Relaxed surfaces of FeBe5 (F-43m)

Miller indices refer to the conventional cell with roughly a = 5.8 Å. A slab's termination, or an adsorbate's site, needn't be the most stable one. Unless it was free, the lattice is the bulk crystal's, which may come from another functional.

A (111) slab (80 Be and 16 Fe atoms), relaxed in r2SCAN with the first 32 atoms held:
96
Lattice="7.1802 0 0 0 8.3147 0 0 0 26.4421" pbc="T T F"
Fe 2.366 0 11.746
Fe 5.956 2.079 11.746
Fe 2.366 4.157 11.746
Fe 5.956 6.236 11.746
Be 4.761 0.019 12.163
Be 1.171 2.06 12.163
Be 4.761 4.176 12.163
Be 1.171 6.217 12.163
Be 7.149 0 12.593
Be 3.559 2.079 12.593
Be 7.149 4.157 12.593
Be 3.559 6.236 12.593
Be 1.77 3.125 13.849
Be 5.36 3.111 13.849
Be 1.77 7.283 13.849
Be 5.36 7.268 13.849
Be 1.749 1.032 13.88
Be 5.339 1.047 13.88
Be 7.139 2.097 13.87
Be 3.549 4.139 13.87
Be 1.749 5.19 13.88
Be 5.339 5.204 13.88
Be 7.139 6.255 13.87
Be 3.549 8.296 13.87
Fe 7.139 0 15.135
Fe 3.549 2.079 15.135
Fe 7.139 4.157 15.135
Fe 3.549 6.236 15.135
Be 2.354 0.019 15.553
Be 5.944 2.06 15.553
Be 2.354 4.176 15.553
Be 5.944 6.217 15.553
Be 2.943 1.028 7.255
Be 6.534 1.051 7.255
Be 4.787 2.093 7.262
Be 6.548 3.08 7.258
Be 2.957 3.156 7.258
Be 1.197 4.143 7.262
Be 2.943 5.185 7.255
Be 6.534 5.208 7.255
Be 4.787 6.25 7.262
Be 6.548 7.237 7.258
Be 2.957 7.313 7.258
Be 1.197 8.3 7.262
Fe 4.765 -0.001 8.202
Fe 1.175 2.079 8.202
Fe 4.765 4.157 8.202
Fe 1.175 6.237 8.202
Be 3.559 2.102 8.818
Be 7.149 4.134 8.818
Be 3.559 6.259 8.818
Be 7.149 8.291 8.818
Be 2.357 0.001 9.277
Be 5.947 2.077 9.277
Be 2.357 4.159 9.277
Be 5.947 6.235 9.277
Be 4.158 1.013 10.441
Be 0.568 1.065 10.441
Be 0.568 5.223 10.441
Be 4.158 5.171 10.441
Be 2.366 2.083 10.484
Be 0.593 3.132 10.491
Be 4.183 3.104 10.491
Be 5.956 4.153 10.484
Be 2.366 6.24 10.484
Be 0.593 7.29 10.491
Be 4.183 7.261 10.491
Be 5.956 8.311 10.484
Be 1.145 2.081 15.942
Be 4.735 4.155 15.942
Be 1.145 6.239 15.942
Be 4.735 8.312 15.942
Be 1.135 0.008 17.232
Be 4.725 2.07 17.232
Be 2.943 3.105 17.247
Be 6.533 3.132 17.247
Be 1.135 4.166 17.232
Be 4.725 6.228 17.232
Be 2.943 7.262 17.247
Be 6.533 7.289 17.247
Be 2.95 1.044 17.261
Be 6.54 1.035 17.261
Be 2.95 5.201 17.261
Be 6.54 5.192 17.261
Fe 1.143 2.098 18.57
Fe 4.733 4.138 18.57
Fe 1.143 6.255 18.57
Fe 4.733 8.296 18.57
Be 2.326 0.012 19.067
Be 7.154 0.028 19.073
Be 3.564 2.05 19.073
Be 5.917 2.067 19.067
Be 2.326 4.169 19.067
Be 7.154 4.186 19.073
Be 3.564 6.208 19.073
Be 5.917 6.224 19.067

A (311) slab (120 Be and 24 Fe atoms), relaxed in r2SCAN with the first 56 atoms held:
144
Lattice="7.1802 0 0 -2.4484 15.9048 0 0 0 24.1263" pbc="T T F"
Fe 3.59 1.087 9.968
Fe 4.773 5.063 9.968
Fe -1.224 9.039 9.968
Fe -0.041 13.015 9.968
Be 0.001 0.018 10.646
Be 1.183 3.974 10.614
Be 2.366 7.97 10.646
Be 3.549 11.927 10.614
Be 4.783 2.896 11.297
Be 5.966 6.872 11.297
Be -0.031 10.848 11.297
Be 1.152 14.824 11.297
Be 1.811 0.538 11.533
Be 5.402 0.53 11.52
Be 2.395 2.539 11.538
Be -0.617 4.532 11.505
Be 2.973 4.54 11.517
Be 3.578 6.496 11.506
Be 0.587 8.482 11.52
Be 4.177 8.49 11.533
Be 4.761 10.491 11.538
Be -1.841 12.492 11.517
Be 1.749 12.485 11.505
Be -1.236 14.448 11.506
Fe 0 2.173 11.74
Fe 1.183 6.15 11.74
Fe 2.366 10.126 11.74
Fe 3.549 14.102 11.74
Be 3.591 1.085 12.386
Be 4.774 5.08 12.418
Be -1.224 9.037 12.386
Be -0.041 13.033 12.418
Be 0.01 0.006 13.069
Be 1.193 3.982 13.069
Be 2.376 7.959 13.069
Be 3.559 11.935 13.069
Be 1.79 1.643 13.277
Be 5.38 1.65 13.289
Be 5.985 3.606 13.278
Be -0.596 5.6 13.305
Be 2.994 5.593 13.292
Be -0.012 7.602 13.31
Be 0.566 9.603 13.289
Be 4.156 9.595 13.277
Be 1.171 11.559 13.278
Be -1.82 13.545 13.292
Be 1.77 13.553 13.305
Be 2.354 15.554 13.31
Fe 3.59 3.26 13.512
Fe 4.773 7.236 13.512
Fe -1.224 11.212 13.512
Fe -0.041 15.189 13.512
Be 0.001 2.191 14.19
Be 1.183 6.148 14.158
Be 2.366 10.143 14.19
Be 3.549 14.1 14.158
Be 1.152 1.801 7.218
Be 2.354 5.807 7.224
Be 3.518 9.754 7.218
Be 4.72 13.76 7.224
Be 2.989 2.361 7.942
Be 6.539 2.409 7.893
Be 0.543 6.361 7.886
Be 5.354 10.314 7.942
Be 1.724 10.362 7.893
Be 2.909 14.313 7.886
Be 2.445 0.404 8.012
Be 3.627 4.371 7.993
Be 4.198 6.308 7.972
Be 4.811 8.356 8.012
Be -1.188 12.323 7.993
Be -0.617 14.26 7.972
Fe 0.006 0.019 8.109
Be 4.834 0.719 8.096
Fe 1.196 3.987 8.087
Be 6.004 4.685 8.105
Fe 2.371 7.972 8.109
Be 0.02 8.672 8.096
Fe 3.562 11.939 8.087
Be 1.189 12.638 8.105
Be 4.778 2.874 8.927
Be 5.961 6.843 8.948
Be -0.037 10.826 8.927
Be 1.147 14.795 8.948
Be 1.214 1.82 9.611
Be 2.367 5.824 9.619
Be 3.58 9.773 9.611
Be 4.733 13.776 9.619
Be 6.034 1.444 9.747
Be 3.004 3.421 9.733
Be 4.176 7.413 9.725
Be 1.22 9.397 9.747
Be 5.37 11.373 9.733
Be -0.638 15.365 9.725
Be 6.582 3.431 9.772
Be 0.034 5.425 9.761
Be 0.591 7.409 9.767
Be 1.768 11.383 9.772
Be 2.4 13.378 9.761
Be 2.956 15.362 9.767
Be 3.606 1.085 14.767
Be 4.802 5.053 14.781
Be -1.208 9.038 14.767
Be -0.012 13.005 14.781
Be 2.976 6.715 15.046
Be -1.838 14.667 15.046
Be 1.185 0.718 15.052
Be 1.802 2.723 15.067
Be 5.405 2.693 15.076
Be 2.353 4.704 15.072
Be -0.609 6.688 15.057
Be 3.551 8.671 15.052
Be 0.591 10.645 15.076
Be 4.167 10.676 15.067
Be 4.719 12.656 15.072
Be 1.757 14.64 15.057
Fe 5.979 0.382 15.317
Fe -0.015 4.35 15.317
Fe 1.164 8.334 15.317
Fe 2.351 12.302 15.317
Be 3.564 3.296 16.048
Be -1.25 11.249 16.048
Be 4.747 7.271 16.084
Be -0.067 15.224 16.084
Be 0.018 2.166 16.32
Be 1.172 6.17 16.309
Be 2.384 10.118 16.32
Be 3.538 14.122 16.309
Be 4.774 1.775 16.78
Be 5.449 3.848 16.759
Be 1.523 3.871 16.84
Be 6.01 5.742 16.786
Be -0.518 7.812 16.765
Be 2.72 7.839 16.833
Be -0.04 9.727 16.78
Be 0.635 11.801 16.759
Be 3.889 11.823 16.84
Be 1.196 13.694 16.786
Be -2.094 15.791 16.833
Be 1.848 15.765 16.765
Fe 2.376 1.457 17.01
Fe 3.554 5.451 17.009
Fe 4.742 9.409 17.01
Fe -1.26 13.403 17.009

A (110) slab (60 Be and 12 Fe atoms), relaxed in r2SCAN with the first 24 atoms held:
72
Lattice="7.1802 0 0 2.3659 6.7792 0 0 0 25.5985" pbc="T T F"
Fe 3.59 0 11.246
Be 3.58 2.542 11.246
Be 5.968 2.972 11.227
Fe 1.183 3.39 11.246
Be 8.353 5.932 11.246
Be 3.561 6.362 11.227
Be 7.18 1.266 11.265
Be 4.773 4.655 11.265
Be 1.779 1.286 12.278
Be 5.369 1.286 12.292
Be 2.962 4.676 12.292
Be 6.552 4.676 12.278
Fe 0 0 13.325
Be 3.59 1.266 13.306
Be 7.17 2.542 13.325
Be 2.378 2.972 13.343
Fe 4.773 3.39 13.325
Be 8.363 4.655 13.306
Be 4.763 5.932 13.325
Be 7.151 6.362 13.343
Be 1.8 1.256 14.371
Be 5.39 1.256 14.357
Be 2.983 4.645 14.357
Be 6.573 4.645 14.371
Fe 8.342 3.366 7.109
Fe 5.935 6.756 7.109
Be 7.159 1.278 7.226
Be 5.979 2.943 7.208
Be 4.752 4.667 7.226
Be 3.572 6.332 7.208
Be 3.61 2.55 7.479
Be 8.383 5.94 7.479
Be 1.862 1.307 8.012
Be 6.635 4.696 8.012
Be 5.291 1.216 8.073
Be 2.884 4.605 8.073
Fe 0.016 0.037 9.148
Fe 4.789 3.426 9.148
Be 3.585 1.27 9.243
Be 2.377 2.966 9.24
Be 8.358 4.66 9.243
Be 7.15 6.356 9.24
Be 7.166 2.547 9.254
Be 4.759 5.936 9.254
Be 1.751 1.235 10.183
Be 5.403 1.279 10.189
Be 6.524 4.625 10.183
Be 2.996 4.669 10.189
Fe 3.604 0.008 15.424
Be 7.174 1.261 15.41
Be 3.581 2.542 15.398
Be 5.949 2.965 15.378
Fe 1.197 3.398 15.424
Be 4.767 4.651 15.41
Be 8.354 5.932 15.398
Be 3.542 6.355 15.378
Be 1.793 1.278 16.448
Be 5.332 1.259 16.445
Be 2.925 4.649 16.445
Be 6.566 4.667 16.448
Be 7.211 2.579 17.239
Be 4.804 5.969 17.239
Fe 4.717 3.342 17.434
Fe 9.49 6.732 17.434
Be 3.585 1.274 17.567
Be 2.422 2.964 17.585
Be 8.358 4.664 17.567
Be 7.195 6.353 17.585
Be 1.42 1.041 18.448
Be 5.781 1.524 18.429
Be 6.193 4.43 18.448
Be 3.374 4.913 18.429

A (211) slab (100 Be and 20 Fe atoms), relaxed in r2SCAN with the first 40 atoms held:
120
Lattice="8.3147 0 0 4.1574 10.1689 0 0 0 26.1032" pbc="T T F"
Be 5.204 8.862 11.245
Be 9.361 8.862 11.245
Be 7.268 8.832 11.266
Be 11.426 8.832 11.266
Be 4.139 5.46 11.848
Be 8.296 5.46 11.848
Be 2.06 0.364 11.857
Be 6.217 0.364 11.857
Be 2.079 4.184 11.853
Be 6.236 4.184 11.853
Fe 6.236 6.726 11.853
Fe 10.393 6.726 11.853
Be 1.032 2.078 12.441
Be 5.19 2.078 12.441
Be 3.125 2.048 12.463
Be 7.283 2.048 12.463
Be 4.157 7.568 13.05
Be 8.315 7.568 13.05
Be 6.255 8.845 13.045
Be 10.412 8.845 13.045
Fe 4.157 10.111 13.05
Fe 8.315 10.111 13.05
Be 4.176 3.749 13.053
Be 8.333 3.749 13.053
Be 5.204 5.463 13.638
Be 9.361 5.463 13.638
Be 3.111 5.433 13.659
Be 7.268 5.433 13.659
Be 2.079 0.784 14.246
Be 6.236 0.784 14.246
Be 4.139 2.061 14.242
Be 8.296 2.061 14.242
Fe 2.079 3.327 14.246
Fe 6.236 3.327 14.246
Be 6.217 7.134 14.25
Be 10.375 7.134 14.25
Be 5.19 8.848 14.835
Be 9.347 8.848 14.835
Be 7.283 8.817 14.856
Be 11.44 8.817 14.856
Be 6.182 7.028 7.175
Be 10.34 7.028 7.175
Be 5.237 8.742 7.786
Be 7.263 8.718 7.752
Be 9.394 8.742 7.786
Be 11.42 8.718 7.752
Fe 4.127 6.648 8.146
Fe 8.284 6.648 8.146
Be 6.218 5.311 8.175
Be 10.375 5.311 8.175
Be 4.183 0.361 8.382
Be 8.341 0.361 8.382
Be 4.143 4.23 8.626
Be 8.3 4.23 8.626
Be 0.982 2.096 8.92
Be 3.107 2.061 8.87
Be 5.139 2.096 8.92
Be 7.265 2.061 8.87
Fe 2.074 0.003 9.288
Fe 6.232 0.003 9.288
Be 4.151 8.847 9.474
Be 8.308 8.847 9.474
Be 2.067 3.763 9.561
Be 6.224 3.763 9.561
Be 6.229 7.552 9.569
Be 10.386 7.552 9.569
Be 3.098 5.481 10.063
Be 5.184 5.467 10.06
Be 7.255 5.481 10.063
Be 9.341 5.467 10.06
Be 4.155 0.755 10.696
Be 8.312 0.755 10.696
Be 2.079 2.065 10.652
Be 6.237 2.065 10.652
Fe 4.14 3.322 10.688
Fe 8.297 3.322 10.688
Be 4.164 7.149 10.678
Be 8.322 7.149 10.678
Be 4.145 0.346 15.376
Be 8.302 0.346 15.376
Be 4.171 4.144 15.4
Be 8.328 4.144 15.4
Be 6.249 5.438 15.431
Be 10.406 5.438 15.431
Fe 4.158 6.708 15.491
Fe 8.315 6.708 15.491
Be 1.049 2.008 16.043
Be 5.207 2.008 16.043
Be 3.11 2.005 16.055
Be 7.267 2.005 16.055
Be 2.084 3.7 16.602
Be 6.242 3.7 16.602
Be 6.252 7.562 16.556
Be 10.41 7.562 16.556
Be 4.136 8.876 16.645
Be 8.294 8.876 16.645
Fe 6.228 10.111 16.702
Fe 10.386 10.111 16.702
Be 3.135 5.393 17.214
Be 5.181 5.402 17.213
Be 7.292 5.393 17.214
Be 9.339 5.402 17.213
Be 4.129 0.743 17.55
Be 8.287 0.743 17.55
Fe 4.172 3.24 17.86
Fe 8.33 3.24 17.86
Be 4.156 7.106 17.932
Be 8.313 7.106 17.932
Be 2.101 1.963 17.969
Be 6.259 1.963 17.969
Be 5.256 8.846 18.346
Be 9.413 8.846 18.346
Be 7.231 8.831 18.381
Be 11.389 8.831 18.381
Be 2.101 4.183 18.696
Be 6.258 4.183 18.696
Fe 6.211 6.649 18.976
Fe 10.369 6.649 18.976
Be 4.161 5.22 19.057
Be 8.318 5.22 19.057
